Relaxed surfaces of SrAgAlGe2 (I-4m2)

Miller indices refer to the conventional cell with roughly a = 4.4 Å, c = 10.9 Å. A slab's termination, or an adsorbate's site, needn't be the most stable one. Unless it was free, the lattice is the bulk crystal's, which may come from another functional.

A (103) slab (6 Ag, 6 Al, 12 Ge and 6 Sr atoms), relaxed in r2SCAN with the first 12 atoms held:
30
Lattice="4.3746 0 0 -2.1873 8.6169 0 0 0 30.9945" pbc="T T F"
Al 2.187 5.43 11.953
Ag 0 3.764 13.371
Ge 0 1.127 13.647
Sr 0 7.24 14.08
Ge 2.187 4.736 14.512
Al 2.187 2.098 14.788
Ag 0 0.433 16.206
Ge 2.187 6.412 16.482
Sr 0 3.908 16.915
Ge 2.187 1.404 17.348
Al 0 7.384 17.624
Ag 2.187 5.718 19.041
Ge 0 7.751 7.87
Ag 2.187 1.699 8.162
Sr 2.187 5.366 8.34
Ge 0 2.957 8.742
Al 0 0.178 9
Ag -0.001 7.181 10.505
Ge 0 4.485 10.789
Sr 2.187 1.932 11.266
Ge 2.187 8.094 11.7
Ge 2.188 3.057 19.24
Sr 0 0.527 19.678
Ge 0 6.648 20.248
Al 0.001 3.932 20.54
Ag 2.187 2.341 21.779
Ge 0 8.235 22.387
Sr 2.187 5.806 22.658
Al 0 0.955 22.933
Ge 0 3.436 23.104

A (001) slab (6 Ag, 6 Al, 12 Ge and 6 Sr atoms), relaxed in r2SCAN with the first 16 atoms held:
30
Lattice="4.3746 0 0 0 8.7493 0 0 0 32.1547" pbc="T T F"
Ge 0 0 11.992
Ge 0 4.375 11.992
Sr 2.187 2.187 13.285
Sr 2.187 6.562 13.285
Ge 0 0 14.578
Ge 0 4.375 14.578
Al 2.187 0 16.077
Ag 0 2.187 16.077
Al 2.187 4.375 16.077
Ag 0 6.562 16.077
Ge 2.187 2.187 17.577
Ge 2.187 6.562 17.577
Sr 0 0 18.87
Sr 0 4.375 18.87
Ge 2.187 2.187 20.163
Ge 2.187 6.562 20.163
Sr 0 0 7.96
Ge 2.187 2.15 8.93
Ge 2.187 6.595 8.929
Al 0 2.259 10.416
Ag 2.187 4.375 10.449
Al 0 6.492 10.419
Ag 2.187 8.746 10.611
Ag 2.187 0.014 21.628
Ag 2.187 4.361 21.626
Al 0 6.563 21.638
Al 0 2.188 21.828
Ge 0 4.415 23.214
Ge 0 8.71 23.215
Sr 2.187 6.563 24.206

A (112) slab (6 Ag, 6 Al, 12 Ge and 6 Sr atoms), relaxed in r2SCAN with the first 10 atoms held:
30
Lattice="6.1867 0 0 0 6.3843 0 0 0 30.183" pbc="T T F"
Ge 0 0.757 13.112
Sr 3.093 1.888 13.739
Ag 1.547 5.08 13.739
Al 4.64 5.08 13.739
Ge 0 3.019 14.365
Ge 3.093 5.642 15.818
Sr 0 0.389 16.445
Al 1.547 3.581 16.445
Ag 4.64 3.581 16.445
Ge 3.093 1.52 17.071
Ge 6.162 3.552 7.648
Sr 3.105 4.764 8.147
Ag 1.725 1.661 8.349
Al 4.584 1.65 8.411
Ge 0.054 5.964 8.634
Ge 3.094 2.222 10.505
Al 1.47 0.181 10.937
Ag 4.85 0.191 10.907
Sr 0.013 3.389 11.014
Ge 3.129 4.586 11.577
Ge 0.036 4.076 18.606
Al 4.563 2.096 19.247
Sr 3.107 5.272 19.169
Ag 1.756 2.086 19.276
Ge 0 0.056 19.678
Ge 3.147 2.698 21.549
Al 1.49 0.628 21.772
Ag 4.818 0.616 21.834
Sr 0.012 3.898 22.036
Ge 3.069 5.109 22.535

A (105) slab (12 Ag, 12 Al, 24 Ge and 12 Sr atoms), relaxed in r2SCAN with the first 26 atoms held:
60
Lattice="8.7493 0 0 -2.1873 12.2801 0 0 0 27.3374" pbc="T T F"
Ge 0 1.952 11.522
Ge 4.375 1.952 11.522
Sr 2.187 4.488 11.679
Sr 6.562 4.488 11.679
Ge 0 7.024 11.836
Ge 4.375 7.024 11.836
Ag 0 9.654 12.177
Ag 4.375 9.654 12.177
Al 2.187 7.706 13.171
Al 6.562 7.706 13.171
Ge 2.187 10.336 13.512
Ge 6.562 10.336 13.512
Sr 2.187 0.592 13.669
Sr 6.562 0.592 13.669
Ge 0 3.128 13.826
Ge 4.375 3.128 13.826
Ag 0 5.758 14.166
Ag 4.375 5.758 14.166
Al 2.187 3.81 15.161
Al 6.562 3.81 15.161
Ge 2.187 6.44 15.501
Ge 6.562 6.44 15.501
Sr 0 8.976 15.658
Sr 4.375 8.976 15.658
Ge 2.187 11.512 15.815
Ge 6.562 11.512 15.815
Sr -0.002 0.178 7.819
Ge 2.175 2.421 7.821
Ge 6.575 2.427 7.82
Ag 2.204 4.896 8.634
Ag 6.544 4.9 8.636
Al 4.374 3.161 9.069
Al 0 3.282 9.131
Ge 0.002 6.01 9.477
Ge 4.371 6.016 9.492
Sr 2.19 8.423 9.63
Sr 6.559 8.386 9.685
Ge -0.026 10.865 9.742
Ge 4.399 10.865 9.745
Ag 2.201 1.204 10.246
Ag 6.55 1.206 10.244
Al 2.186 11.607 11.039
Al 6.562 11.565 11.163
Ag 0.001 1.85 16.113
Ag 4.376 1.862 16.191
Al 0.07 12.255 17.189
Al 4.303 12.259 17.189
Ge 2.169 2.63 17.554
Ge 6.582 2.634 17.552
Sr 0.005 5.069 17.621
Sr 4.37 5.024 17.701
Ge 6.558 7.436 17.989
Ge 2.191 7.45 18.008
Ag 2.187 10.222 18.109
Ag 6.563 10.163 18.065
Al -0.003 8.661 18.846
Al 4.377 8.667 18.849
Sr 0 1.076 19.461
Ge 0.006 11.069 19.548
Ge 4.367 11.076 19.546
